Relaxed structures from a DFT study of interstitial F at the coincidence interface of NiAl(110) with Si-terminated 3C-SiC(111)

They can include metastable forms and reference structures, such as a clean host or a free molecule. Learned potentials proposed many of the starting structures, and made any amorphous part.

A periodic cell (Al60C56FNi60Si56), relaxed in r2SCAN with the first 48 atoms held:
233
Lattice="0 8.0993 0 -14.3177 0 0 -0.8607 0.5559 22.5271" pbc="T T T"
Ni -14.124 4.299 0.047
Ni -2.781 4.528 0.047
Al -9.763 6.338 0.011
Al -7.002 6.496 0.005
Ni -11.021 0.296 0.065
Ni -5.818 0.423 0.099
Ni -11.247 4.211 0.06
Ni -5.642 4.622 0.052
Ni -8.423 0.362 0.175
Si -0.983 2.911 19.941
Si -4.018 3.498 19.939
Si -2.995 0.574 19.981
Si -6.059 1.154 20.046
Si -12.248 2.318 19.992
Si -7.07 4.089 19.998
Si -10.185 4.643 19.998
Si -13.252 5.197 19.985
Si -1.98 5.768 19.963
Si -5.034 6.35 19.972
Si -8.126 6.944 19.963
Si -11.228 7.547 19.997
Si -14.271 8.115 19.969
Si -9.154 1.729 20.083
C -5.705 2.917 20.533
C -12.92 6.954 20.512
C -13.958 1.771 20.632
C -2.678 2.324 20.575
C -11.867 4.051 20.627
C -14.94 4.632 20.563
C -3.672 5.217 20.558
C -6.752 5.821 20.614
C -9.829 6.373 20.64
C -1.64 7.537 20.566
C -7.776 0.564 20.729
C -10.888 1.192 20.685
C -8.787 3.513 20.653
C -4.682 8.102 20.661
Ni -14.864 0.825 22.399
Ni -3.714 1.017 22.411
Al -13.605 2.851 22.443
Al -10.721 2.905 22.385
Al -2.242 3.004 22.447
Ni -9.293 4.966 22.406
Al -13.447 6.874 22.447
Al -7.948 3.015 22.503
Al -5.167 3.062 22.468
Al -2.092 6.977 22.46
Al -5.022 7.127 22.519
Al -1.279 0.382 1.832
Al -12.69 0.335 1.899
Al -4.182 0.428 1.936
Ni -14.182 2.375 1.918
Ni -2.781 2.432 1.88
Ni -5.647 2.459 1.938
Al -1.284 4.43 1.949
Ni -14.104 6.427 1.856
Ni -11.238 6.401 1.927
Ni -2.698 6.475 1.927
Ni -11.27 2.333 1.966
Ni -8.467 2.391 1.971
Al -12.701 4.384 1.969
Al -9.837 4.393 1.984
Al -7.049 4.449 1.99
Al -4.181 4.47 1.986
Ni -8.421 6.465 2.029
Ni -5.604 6.509 2.022
Al -9.844 0.357 2.088
Al -7.038 0.41 2.106
Ni -14.167 0.411 3.867
Ni -2.704 0.378 3.885
Al -1.31 2.41 3.932
Al -1.243 6.477 3.923
Ni -11.32 0.411 4.001
Ni -5.567 0.38 4.013
Al -12.743 2.408 3.958
Al -9.862 2.422 4.033
Al -7.01 2.432 4.046
Al -4.156 2.423 3.983
Ni -14.157 4.427 3.951
Ni -11.302 4.421 3.978
Ni -8.443 4.451 4.007
Ni -5.595 4.466 3.987
Ni -2.708 4.461 3.967
Al -12.727 6.464 3.961
Al -9.891 6.455 4.035
Al -4.129 6.48 3.977
Ni -8.445 0.394 4.103
Al -7.02 6.47 4.059
Al -1.267 0.404 5.907
Al -1.266 4.451 5.943
Al -12.782 0.404 5.965
Al -9.906 0.413 6.044
Al -4.106 0.409 5.97
Ni -14.193 2.442 5.965
Ni -11.343 2.428 6.009
Ni -2.701 2.447 6.025
Al -4.136 4.444 5.967
Al -12.742 4.464 5.989
Al -9.897 4.458 6.03
Ni -14.169 6.465 5.999
Ni -5.542 6.477 6.017
Ni -2.669 6.463 5.968
Al -6.972 0.423 6.059
Ni -8.434 2.412 6.094
Ni -5.55 2.428 6.077
Al -7.015 4.449 6.053
Ni -11.342 6.504 6.052
Ni -8.473 6.502 6.066
Ni -2.636 0.323 7.919
Ni -2.67 4.482 7.928
Ni -8.453 0.426 8.038
Ni -5.455 0.383 8.05
Ni -14.212 0.461 7.967
Ni -11.389 0.452 7.997
Al -9.949 2.449 8.047
Al -1.327 2.422 8.05
Al -12.809 2.454 7.999
Ni -14.215 4.433 7.978
Ni -5.484 4.449 8.015
Al -4.062 6.459 7.99
Al -1.22 6.472 8.046
Al -6.975 6.559 7.982
Al -6.973 2.431 8.142
Al -4.066 2.4 8.098
Ni -11.376 4.471 8.061
Ni -8.506 4.46 8.079
Al -12.791 6.503 8.08
Al -9.931 6.504 8.08
Al -6.965 4.749 9.789
Al -3.976 0.314 10.001
Al -12.812 0.438 9.998
Al -9.973 0.38 10.04
Al -6.945 0.419 10.041
Al -1.27 0.389 10.004
Ni -11.515 2.433 10.035
Ni -14.278 2.482 10.049
Al -4.056 4.4 9.992
Al -1.307 4.41 10.004
Al -12.81 4.496 10.008
Al -9.956 4.515 10.048
Ni -5.392 6.461 10.001
Ni -8.398 6.622 10.013
Ni -8.716 2.261 10.07
Ni -2.586 6.361 10.059
Ni -11.387 6.614 10.146
Ni -5.299 2.236 10.213
Ni -14.153 6.537 10.323
Ni -2.669 2.313 10.833
F -7.172 3.704 11.167
Si -12.201 2.283 12.319
Si -2.054 5.78 12.337
Si -5.113 6.325 12.316
Si -6.083 1.142 12.425
Si -9.155 1.707 12.389
Si -0.935 2.851 12.377
Si -13.291 5.226 12.429
Si -8.186 6.876 12.351
Si -11.209 7.425 12.411
Si -14.267 7.988 12.419
Si -3.019 0.532 12.471
Si -4.098 3.42 12.47
Si -10.195 4.611 12.491
Si -7.149 3.997 12.829
C -7.795 0.533 13.043
C -10.858 1.11 13.027
C -13.911 1.675 13.003
C -0.673 4.608 13.022
C -3.742 5.183 13.026
C -4.735 8.061 13.044
C -2.681 2.292 13.052
C -11.915 4.023 13.051
C -6.795 5.76 13.086
C -9.842 6.336 13.125
C -12.897 6.914 13.127
C -1.665 7.485 13.07
C -5.762 2.852 13.18
C -8.852 3.423 13.173
Si -7.803 0.552 14.949
Si -10.868 1.126 14.938
Si -13.927 1.703 14.92
Si -0.655 4.607 14.925
Si -3.721 5.187 14.931
Si -4.729 8.067 14.945
Si -2.679 2.295 14.956
Si -8.855 3.431 15.046
Si -11.906 4.026 14.952
Si -6.781 5.783 14.988
Si -9.843 6.346 14.986
Si -12.905 6.916 14.987
Si -1.662 7.491 14.954
Si -5.745 2.851 15.051
C -13.605 3.449 15.55
C -2.35 4.039 15.547
C -12.564 0.566 15.578
C -1.316 1.141 15.55
C -4.373 1.702 15.593
C -7.463 2.284 15.632
C -10.549 2.863 15.613
C -5.412 4.621 15.592
C -8.478 5.192 15.613
C -11.541 5.763 15.601
C -14.614 6.342 15.571
C -3.365 6.923 15.563
C -6.429 7.517 15.585
C -9.497 8.094 15.595
Si -1.32 1.15 17.446
Si -13.599 3.465 17.448
Si -2.341 4.05 17.439
Si -12.571 0.573 17.468
Si -4.38 1.718 17.485
Si -7.454 2.297 17.526
Si -10.532 2.877 17.509
Si -5.404 4.627 17.477
Si -8.473 5.196 17.492
Si -11.544 5.77 17.484
Si -14.609 6.352 17.463
Si -3.357 6.934 17.458
Si -6.423 7.522 17.477
Si -9.5 8.105 17.486
C -3.015 0.575 18.085
C -6.085 1.144 18.132
C -12.239 2.312 18.106
C -0.981 2.893 18.054
C -4.031 3.473 18.054
C -7.105 4.054 18.105
C -10.171 4.624 18.112
C -13.241 5.194 18.078
C -1.991 5.788 18.063
C -5.058 6.376 18.084
C -8.129 6.952 18.094
C -11.192 7.526 18.103
C -14.274 8.111 18.071
C -9.159 1.732 18.166

A slab (Al60C56FNi60Si56, net moment 2.8 μB), relaxed in r2SCAN with the first 48 atoms held:
233
Lattice="0 8.0993 0 -14.3177 0 0 0 0 33.24" pbc="T T F"
Si -14.271 0.016 14.029
Si -2.995 0.574 14.04
Si -0.983 2.911 14
Si -4.018 3.498 13.998
Si -13.252 5.197 14.044
Si -1.98 5.768 14.022
Si -5.034 6.35 14.031
Si -8.126 6.944 14.022
Si -6.059 1.154 14.105
Si -9.154 1.729 14.142
Si -12.248 2.318 14.051
Si -7.07 4.089 14.058
Si -10.185 4.643 14.057
Si -11.228 7.547 14.056
C -2.678 2.324 14.635
C -5.705 2.917 14.592
C -0.622 4.632 14.622
C -3.672 5.217 14.618
C -12.92 6.954 14.571
C -1.64 7.537 14.625
C -4.682 0.003 14.721
C -10.888 1.192 14.744
C -13.958 1.771 14.692
C -8.787 3.513 14.713
C -11.867 4.051 14.686
C -6.752 5.821 14.674
C -9.829 6.373 14.699
C -7.776 0.564 14.789
Al -10.721 2.905 16.445
Ni -0.546 0.825 16.458
Ni -3.714 1.017 16.47
Al -13.605 2.851 16.503
Al -2.242 3.004 16.506
Al -5.167 3.062 16.527
Ni -9.293 4.966 16.465
Al -13.447 6.874 16.506
Al -2.092 6.977 16.52
Al -7.948 3.015 16.563
Ni -12.108 4.766 16.646
Ni -0.666 4.854 16.634
Ni -3.642 5.084 16.633
Ni -6.503 5.178 16.638
Al -10.624 6.894 16.598
Al -7.863 7.052 16.592
Al -5.022 7.127 16.579
Ni -11.882 0.852 16.651
Ni -6.678 0.978 16.685
Ni -9.283 0.918 16.761
F -7.152 4.005 4.926
Si -3.042 0.543 6.502
Si -6.114 1.128 6.517
Si -9.177 1.707 6.529
Si -12.237 2.283 6.518
Si -0.995 2.86 6.503
Si -4.074 3.438 6.511
Si -7.135 4.019 6.528
Si -10.191 4.6 6.529
Si -13.255 5.173 6.512
Si -2.014 5.748 6.498
Si -5.089 6.332 6.508
Si -8.153 6.918 6.522
Si -11.213 7.491 6.518
Si -14.284 8.065 6.506
C -7.808 0.559 7.127
C -10.873 1.135 7.128
C -13.942 1.711 7.104
C -2.699 2.289 7.098
C -5.78 2.879 7.117
C -8.815 3.452 7.13
C -11.888 4.025 7.123
C -0.641 4.604 7.098
C -3.717 5.184 7.098
C -6.789 5.75 7.11
C -9.847 6.345 7.125
C -12.914 6.919 7.11
C -1.67 7.493 7.096
C -4.743 8.077 7.105
Si -7.803 0.567 9.029
Si -10.87 1.142 9.028
Si -13.94 1.717 9.007
Si -2.695 2.297 9.002
Si -5.763 2.876 9.024
Si -8.824 3.454 9.036
Si -11.888 4.032 9.026
Si -0.639 4.612 9.001
Si -3.713 5.192 9.002
Si -6.781 5.772 9.016
Si -9.845 6.351 9.028
Si -12.912 6.925 9.014
Si -1.666 7.501 9.001
Si -4.737 8.083 9.008
C -12.57 0.57 9.635
C -1.327 1.146 9.612
C -4.397 1.724 9.626
C -13.591 3.458 9.622
C -2.342 4.042 9.605
C -5.413 4.623 9.627
C -8.478 5.201 9.643
C -11.542 5.779 9.64
C -0.294 6.355 9.62
C -3.367 6.934 9.617
C -6.436 7.512 9.631
C -7.46 2.304 9.663
C -10.521 2.881 9.657
C -9.501 8.096 9.651
Si -9.499 0.006 11.548
Si -12.574 0.575 11.53
Si -1.327 1.154 11.507
Si -4.392 1.73 11.528
Si -13.593 3.471 11.516
Si -2.339 4.053 11.498
Si -5.405 4.628 11.522
Si -8.472 5.2 11.537
Si -11.544 5.78 11.538
Si -0.29 6.361 11.52
Si -3.358 6.942 11.515
Si -6.425 7.522 11.53
Si -7.451 2.308 11.568
Si -10.518 2.886 11.56
C -14.276 0.018 12.13
C -3.024 0.584 12.137
C -0.978 2.897 12.112
C -4.032 3.478 12.106
C -13.238 5.202 12.133
C -1.989 5.793 12.117
C -5.059 6.376 12.136
C -8.129 6.953 12.148
C -6.089 1.148 12.18
C -9.153 1.736 12.216
C -12.229 2.316 12.158
C -7.105 4.06 12.155
C -10.169 4.632 12.162
C -11.192 7.531 12.16
Al -2.141 0.926 18.433
Al -13.555 0.88 18.5
Al -5.041 0.971 18.535
Ni -0.726 2.914 18.514
Ni -6.505 3.004 18.52
Ni -3.637 2.975 18.472
Al -2.143 4.973 18.547
Ni -12.105 6.942 18.514
Ni -3.558 7.023 18.529
Ni -0.651 6.973 18.45
Ni -12.136 2.876 18.555
Ni -9.331 2.937 18.553
Al -13.569 4.922 18.568
Al -10.701 4.935 18.573
Al -7.903 4.993 18.581
Al -5.036 5.015 18.58
Ni -9.277 7.004 18.614
Ni -6.454 7.055 18.616
Al -10.705 0.896 18.679
Al -7.895 0.948 18.699
Ni -3.56 0.912 20.5
Ni -0.716 0.929 20.487
Al -2.153 2.935 20.545
Al -2.122 7.001 20.547
Ni -12.184 0.929 20.606
Ni -6.421 0.904 20.625
Al -13.606 2.933 20.57
Al -10.736 2.943 20.616
Al -5.011 2.945 20.569
Al -7.873 2.953 20.614
Ni -12.17 4.958 20.578
Ni -9.307 4.972 20.59
Ni -6.437 4.977 20.588
Ni -3.565 4.966 20.579
Ni -0.712 4.964 20.574
Al -13.594 6.991 20.558
Al -10.743 6.983 20.622
Al -7.868 6.99 20.647
Al -4.986 7 20.597
Ni -9.306 0.914 20.698
Al -13.625 0.914 22.588
Al -10.76 0.916 22.644
Al -7.85 0.914 22.649
Al -4.975 0.915 22.598
Al -2.138 0.914 22.558
Ni -12.187 2.941 22.64
Ni -9.305 2.927 22.647
Ni -6.419 2.929 22.627
Ni -3.561 2.945 22.608
Ni -0.719 2.945 22.619
Al -13.602 4.967 22.6
Al -10.741 4.966 22.615
Al -7.868 4.961 22.618
Al -4.998 4.96 22.605
Al -2.138 4.964 22.596
Ni -12.189 6.999 22.632
Ni -3.557 6.98 22.626
Ni -0.718 6.983 22.606
Ni -9.308 7 22.663
Ni -6.416 6.985 22.656
Ni -12.193 0.914 24.631
Ni -9.305 0.911 24.642
Ni -6.412 0.91 24.634
Ni -3.555 0.912 24.605
Ni -0.723 0.914 24.603
Al -13.611 2.937 24.646
Al -7.86 2.94 24.649
Al -4.993 2.939 24.638
Al -2.144 2.937 24.635
Ni -12.179 4.956 24.621
Ni -9.305 4.963 24.619
Ni -6.426 4.969 24.621
Ni -3.564 4.966 24.62
Ni -0.716 4.956 24.621
Al -13.61 6.985 24.64
Al -2.135 6.986 24.637
Al -10.742 2.939 24.654
Al -10.749 6.984 24.655
Al -7.864 6.986 24.662
Al -4.988 6.987 24.653
Ni -12.179 2.932 26.56
Ni -9.3 2.932 26.556
Ni -6.424 2.937 26.554
Ni -3.569 2.939 26.552
Ni -0.721 2.937 26.557
Ni -12.182 6.985 26.56
Ni -9.308 6.989 26.562
Ni -6.424 6.99 26.565
Ni -3.559 6.985 26.561
Ni -0.714 6.983 26.557
Al -13.613 0.911 26.748
Al -10.744 0.912 26.747
Al -7.862 0.913 26.745
Al -4.989 0.913 26.746
Al -2.141 0.912 26.743
Al -13.601 4.959 26.744
Al -10.737 4.96 26.742
Al -7.868 4.961 26.74
Al -5.001 4.962 26.742
Al -2.141 4.961 26.743

A slab (Al60C56FNi60Si56, net moment 1.9 μB), relaxed in r2SCAN with the first 48 atoms held:
233
Lattice="0 8.0993 0 -14.3177 0 0 0 0 33.24" pbc="T T F"
Si -14.271 0.016 14.029
Si -2.995 0.574 14.04
Si -0.983 2.911 14
Si -4.018 3.498 13.998
Si -13.252 5.197 14.044
Si -1.98 5.768 14.022
Si -5.034 6.35 14.031
Si -8.126 6.944 14.022
Si -6.059 1.154 14.105
Si -9.154 1.729 14.142
Si -12.248 2.318 14.051
Si -7.07 4.089 14.058
Si -10.185 4.643 14.057
Si -11.228 7.547 14.056
C -2.678 2.324 14.635
C -5.705 2.917 14.592
C -0.622 4.632 14.622
C -3.672 5.217 14.618
C -12.92 6.954 14.571
C -1.64 7.537 14.625
C -4.682 0.003 14.721
C -10.888 1.192 14.744
C -13.958 1.771 14.692
C -8.787 3.513 14.713
C -11.867 4.051 14.686
C -6.752 5.821 14.674
C -9.829 6.373 14.699
C -7.776 0.564 14.789
Al -10.721 2.905 16.445
Ni -0.546 0.825 16.458
Ni -3.714 1.017 16.47
Al -13.605 2.851 16.503
Al -2.242 3.004 16.506
Al -5.167 3.062 16.527
Ni -9.293 4.966 16.465
Al -13.447 6.874 16.506
Al -2.092 6.977 16.52
Al -7.948 3.015 16.563
Ni -12.108 4.766 16.646
Ni -0.666 4.854 16.634
Ni -3.642 5.084 16.633
Ni -6.503 5.178 16.638
Al -10.624 6.894 16.598
Al -7.863 7.052 16.592
Al -5.022 7.127 16.579
Ni -11.882 0.852 16.651
Ni -6.678 0.978 16.685
Ni -9.283 0.918 16.761
Si -3.041 0.544 6.502
Si -6.114 1.131 6.514
Si -9.177 1.706 6.527
Si -12.236 2.282 6.518
Si -0.994 2.859 6.505
Si -4.072 3.437 6.508
Si -7.138 4.016 6.524
Si -10.189 4.599 6.529
Si -13.256 5.173 6.512
Si -2.015 5.748 6.5
Si -5.09 6.333 6.505
Si -8.151 6.918 6.52
Si -11.213 7.49 6.52
Si -14.284 8.065 6.506
C -7.808 0.56 7.126
C -10.873 1.133 7.127
C -13.941 1.711 7.104
C -2.697 2.289 7.098
C -5.767 2.871 7.121
C -8.83 3.446 7.137
C -11.888 4.026 7.122
C -0.642 4.604 7.099
C -3.718 5.184 7.096
C -6.787 5.763 7.113
C -9.846 6.345 7.125
C -12.914 6.919 7.111
C -1.669 7.493 7.096
C -4.743 8.077 7.102
Si -7.803 0.567 9.029
Si -10.869 1.142 9.028
Si -13.94 1.717 9.008
Si -2.695 2.296 9.002
Si -5.763 2.876 9.024
Si -8.824 3.453 9.039
Si -11.887 4.032 9.025
Si -0.64 4.612 9.001
Si -3.713 5.192 9.001
Si -6.781 5.771 9.016
Si -9.844 6.352 9.028
Si -12.912 6.925 9.014
Si -1.666 7.501 9.001
Si -4.737 8.083 9.007
C -12.57 0.569 9.635
C -1.327 1.146 9.613
C -4.396 1.723 9.628
C -13.591 3.458 9.622
C -2.342 4.042 9.605
C -5.413 4.624 9.626
C -8.478 5.201 9.643
C -11.542 5.779 9.639
C -0.294 6.355 9.62
C -3.368 6.934 9.616
C -6.435 7.514 9.634
C -7.459 2.304 9.662
C -10.523 2.88 9.66
C -9.5 8.096 9.651
Si -9.499 0.006 11.548
Si -12.573 0.575 11.53
Si -1.327 1.154 11.507
Si -4.392 1.73 11.529
Si -13.593 3.471 11.516
Si -2.339 4.053 11.497
Si -5.405 4.628 11.521
Si -8.472 5.2 11.537
Si -11.544 5.78 11.538
Si -0.29 6.361 11.52
Si -3.358 6.942 11.515
Si -6.424 7.523 11.53
Si -7.451 2.308 11.568
Si -10.519 2.886 11.562
C -14.276 0.018 12.13
C -3.024 0.584 12.138
C -0.978 2.897 12.112
C -4.032 3.479 12.106
C -13.238 5.202 12.133
C -1.989 5.793 12.117
C -5.059 6.376 12.136
C -8.129 6.953 12.148
C -6.089 1.149 12.181
C -9.153 1.736 12.216
C -12.23 2.316 12.159
C -7.105 4.06 12.155
C -10.169 4.632 12.163
C -11.192 7.531 12.16
Al -2.143 0.927 18.433
Ni -0.65 6.975 18.449
Al -13.552 0.881 18.5
Al -5.046 0.972 18.54
Ni -0.726 2.915 18.513
Ni -6.507 3.006 18.519
Ni -3.641 2.976 18.471
Al -2.145 4.974 18.545
Ni -12.102 6.943 18.513
Ni -3.561 7.025 18.527
Ni -12.133 2.876 18.554
Ni -9.33 2.938 18.552
Al -13.568 4.924 18.566
Al -10.7 4.936 18.571
Al -7.903 4.995 18.578
Al -5.037 5.017 18.578
Ni -9.275 7.005 18.615
Ni -6.456 7.057 18.617
Al -10.701 0.898 18.683
Al -7.894 0.95 18.704
Ni -3.565 0.914 20.5
Ni -0.716 0.931 20.482
Al -2.157 2.938 20.54
Al -2.125 7.003 20.542
Ni -12.177 0.931 20.608
Ni -6.429 0.906 20.646
Al -13.603 2.936 20.565
Al -10.731 2.944 20.617
Al -5.017 2.945 20.569
Al -7.873 2.954 20.617
Ni -12.165 4.961 20.573
Ni -9.303 4.974 20.581
Ni -6.442 4.98 20.579
Ni -3.57 4.969 20.574
Ni -0.712 4.966 20.568
Al -13.591 6.994 20.553
Al -10.737 6.987 20.623
Al -4.992 7.005 20.598
Ni -9.3 0.917 20.717
Al -7.869 6.995 20.651
Al -13.626 0.919 22.581
Al -4.988 0.919 22.617
Al -2.14 0.919 22.55
Ni -12.186 2.942 22.633
Ni -6.425 2.932 22.635
Ni -3.563 2.946 22.6
Ni -0.719 2.949 22.607
Al -13.601 4.971 22.591
Al -10.743 4.97 22.604
Al -7.869 4.965 22.617
Al -4.998 4.964 22.593
Al -2.14 4.968 22.587
Ni -12.189 7.007 22.624
Ni -3.558 6.988 22.619
Ni -0.718 6.987 22.594
Al -10.746 0.92 22.663
Al -7.851 0.918 22.686
Ni -9.299 2.931 22.655
Ni -9.301 7.006 22.673
Ni -6.424 6.991 22.665
Ni -12.206 0.92 24.622
Ni -3.544 0.918 24.597
Ni -0.724 0.919 24.594
Al -13.616 2.943 24.634
Al -10.753 2.941 24.638
Al -4.983 2.94 24.622
Al -2.14 2.944 24.623
Ni -12.185 4.961 24.614
Ni -9.321 4.968 24.595
Ni -6.41 4.973 24.596
Ni -3.559 4.971 24.614
Ni -0.716 4.961 24.613
Al -13.615 6.989 24.628
Al -10.762 6.992 24.638
Al -4.977 6.996 24.635
Al -2.131 6.991 24.625
Ni -9.28 0.915 24.723
Ni -6.441 0.914 24.718
Al -7.862 2.956 24.671
Al -7.865 6.979 24.689
Ni -12.192 2.941 26.55
Ni -3.556 2.949 26.542
Ni -0.721 2.943 26.549
Ni -9.351 2.953 26.53
Ni -6.375 2.957 26.528
Ni -12.195 6.987 26.549
Ni -9.368 6.978 26.535
Ni -6.366 6.979 26.537
Ni -0.714 6.988 26.547
Ni -3.547 6.988 26.55
Al -13.62 0.916 26.744
Al -10.786 0.918 26.741
Al -4.948 0.92 26.74
Al -2.133 0.918 26.74
Al -13.606 4.965 26.741
Al -10.751 4.963 26.747
Al -7.869 4.967 26.714
Al -4.988 4.966 26.747
Al -2.137 4.966 26.74
Al -7.865 0.919 26.979
F -7.861 0.89 28.659

A slab (Al60C56FNi60Si56, net moment 1.9 μB), relaxed in r2SCAN with the first 48 atoms held:
233
Lattice="0 8.0993 0 -14.3177 0 0 0 0 33.24" pbc="T T F"
Si -14.271 0.016 14.029
Si -2.995 0.574 14.04
Si -0.983 2.911 14
Si -4.018 3.498 13.998
Si -13.252 5.197 14.044
Si -1.98 5.768 14.022
Si -5.034 6.35 14.031
Si -8.126 6.944 14.022
Si -6.059 1.154 14.105
Si -9.154 1.729 14.142
Si -12.248 2.318 14.051
Si -7.07 4.089 14.058
Si -10.185 4.643 14.057
Si -11.228 7.547 14.056
C -2.678 2.324 14.635
C -5.705 2.917 14.592
C -0.622 4.632 14.622
C -3.672 5.217 14.618
C -12.92 6.954 14.571
C -1.64 7.537 14.625
C -4.682 0.003 14.721
C -10.888 1.192 14.744
C -13.958 1.771 14.692
C -8.787 3.513 14.713
C -11.867 4.051 14.686
C -6.752 5.821 14.674
C -9.829 6.373 14.699
C -7.776 0.564 14.789
Al -10.721 2.905 16.445
Ni -0.546 0.825 16.458
Ni -3.714 1.017 16.47
Al -13.605 2.851 16.503
Al -2.242 3.004 16.506
Al -5.167 3.062 16.527
Ni -9.293 4.966 16.465
Al -13.447 6.874 16.506
Al -2.092 6.977 16.52
Al -7.948 3.015 16.563
Ni -12.108 4.766 16.646
Ni -0.666 4.854 16.634
Ni -3.642 5.084 16.633
Ni -6.503 5.178 16.638
Al -10.624 6.894 16.598
Al -7.863 7.052 16.592
Al -5.022 7.127 16.579
Ni -11.882 0.852 16.651
Ni -6.678 0.978 16.685
Ni -9.283 0.918 16.761
Si -3.042 0.544 6.502
Si -6.114 1.131 6.515
Si -9.178 1.706 6.527
Si -12.237 2.282 6.518
Si -0.994 2.859 6.505
Si -4.072 3.437 6.508
Si -7.138 4.016 6.524
Si -10.189 4.599 6.529
Si -13.256 5.172 6.512
Si -2.015 5.748 6.5
Si -5.09 6.333 6.505
Si -8.151 6.918 6.52
Si -11.214 7.489 6.52
Si -14.284 8.064 6.506
C -7.808 0.56 7.126
C -10.874 1.133 7.127
C -13.941 1.711 7.104
C -2.697 2.289 7.098
C -5.767 2.871 7.121
C -8.83 3.446 7.137
C -11.888 4.025 7.122
C -0.642 4.603 7.099
C -3.718 5.184 7.096
C -6.787 5.762 7.113
C -9.846 6.344 7.125
C -12.914 6.918 7.111
C -1.67 7.493 7.096
C -4.743 8.077 7.102
Si -7.803 0.567 9.029
Si -10.869 1.142 9.028
Si -13.94 1.717 9.008
Si -2.695 2.296 9.002
Si -5.763 2.876 9.024
Si -8.824 3.453 9.039
Si -11.887 4.032 9.026
Si -0.64 4.612 9.001
Si -3.713 5.192 9.001
Si -6.781 5.771 9.016
Si -9.844 6.352 9.028
Si -12.912 6.925 9.014
Si -1.666 7.501 9.001
Si -4.737 8.083 9.007
C -12.57 0.569 9.635
C -1.327 1.146 9.613
C -4.396 1.723 9.628
C -13.591 3.458 9.622
C -2.342 4.042 9.605
C -5.413 4.623 9.626
C -8.478 5.201 9.643
C -11.542 5.778 9.639
C -0.294 6.355 9.62
C -3.368 6.934 9.616
C -6.436 7.513 9.634
C -7.46 2.304 9.662
C -10.523 2.88 9.66
C -9.501 8.096 9.651
Si -9.499 0.006 11.547
Si -12.573 0.575 11.53
Si -1.327 1.154 11.507
Si -4.392 1.73 11.529
Si -13.593 3.47 11.516
Si -2.339 4.053 11.497
Si -5.405 4.628 11.521
Si -8.472 5.2 11.537
Si -11.544 5.78 11.538
Si -0.29 6.361 11.52
Si -3.358 6.942 11.515
Si -6.424 7.523 11.53
Si -7.451 2.308 11.568
Si -10.519 2.886 11.562
C -14.276 0.018 12.13
C -3.024 0.584 12.138
C -0.978 2.897 12.112
C -4.033 3.479 12.107
C -13.238 5.202 12.133
C -1.99 5.793 12.117
C -5.059 6.376 12.136
C -8.129 6.953 12.148
C -6.089 1.149 12.181
C -9.153 1.736 12.216
C -12.23 2.316 12.159
C -7.105 4.06 12.155
C -10.169 4.632 12.163
C -11.192 7.53 12.16
Al -2.139 0.926 18.436
Ni -0.651 6.973 18.449
Al -13.554 0.881 18.504
Al -5.041 0.971 18.537
Ni -0.727 2.915 18.514
Ni -6.505 3.003 18.52
Ni -3.638 2.974 18.472
Al -2.146 4.974 18.546
Ni -12.104 6.941 18.513
Ni -3.559 7.024 18.528
Ni -12.135 2.877 18.555
Ni -9.33 2.937 18.551
Al -13.57 4.923 18.564
Al -10.699 4.935 18.569
Al -7.9 4.994 18.58
Al -5.036 5.016 18.58
Ni -9.276 7.005 18.614
Ni -6.454 7.056 18.616
Al -10.706 0.897 18.682
Al -7.896 0.948 18.702
Ni -3.562 0.914 20.501
Ni -0.715 0.931 20.498
Al -2.156 2.936 20.544
Al -2.125 7.004 20.546
Ni -12.182 0.931 20.621
Ni -6.42 0.906 20.627
Al -13.606 2.934 20.567
Al -10.734 2.944 20.614
Al -5.012 2.946 20.572
Al -7.871 2.954 20.614
Ni -12.167 4.96 20.562
Ni -9.304 4.974 20.582
Ni -6.435 4.979 20.588
Ni -3.567 4.969 20.578
Ni -0.715 4.967 20.564
Al -13.594 6.995 20.555
Al -10.741 6.986 20.619
Al -7.866 6.994 20.648
Al -4.986 7.003 20.6
Ni -9.309 0.916 20.71
Al -13.616 0.918 22.608
Al -4.975 0.918 22.606
Al -2.138 0.917 22.564
Ni -12.186 2.944 22.631
Ni -9.302 2.928 22.645
Ni -6.418 2.93 22.633
Ni -3.561 2.946 22.613
Ni -0.721 2.945 22.614
Al -13.605 4.97 22.581
Al -10.737 4.969 22.599
Al -7.863 4.964 22.612
Al -4.998 4.963 22.608
Al -2.142 4.967 22.589
Ni -12.189 7.004 22.626
Ni -3.558 6.986 22.631
Ni -0.719 6.99 22.6
Al -10.769 0.919 22.665
Al -7.85 0.918 22.657
Ni -9.306 7.007 22.661
Ni -6.416 6.991 22.662
Ni -6.417 0.913 24.647
Ni -3.549 0.916 24.616
Ni -0.72 0.918 24.615
Al -13.617 2.94 24.626
Al -10.735 2.945 24.637
Al -7.86 2.942 24.649
Al -4.992 2.942 24.644
Al -2.142 2.94 24.634
Ni -12.181 4.96 24.57
Ni -9.295 4.967 24.598
Ni -6.427 4.972 24.627
Ni -3.56 4.969 24.626
Ni -0.722 4.959 24.599
Al -13.617 6.989 24.62
Al -10.742 6.986 24.64
Al -2.133 6.991 24.636
Ni -12.189 0.917 24.731
Ni -9.311 0.914 24.657
Al -7.864 6.991 24.663
Al -4.987 6.992 24.659
Ni -9.313 2.924 26.549
Ni -12.18 3.031 26.485
Ni -12.186 6.896 26.485
Ni -0.697 7.002 26.549
Ni -6.429 2.941 26.558
Ni -3.561 2.943 26.555
Ni -0.703 2.926 26.551
Ni -9.321 7.006 26.557
Ni -6.428 6.994 26.568
Ni -3.55 6.99 26.563
Al -13.627 4.963 26.737
Al -10.713 4.965 26.732
Al -7.88 4.965 26.742
Al -4.999 4.966 26.741
Al -2.126 4.964 26.742
Al -7.874 0.917 26.761
Al -4.987 0.917 26.75
Al -2.126 0.916 26.759
Al -13.581 0.915 26.861
Al -10.768 0.914 26.858
F -12.167 0.921 28.156
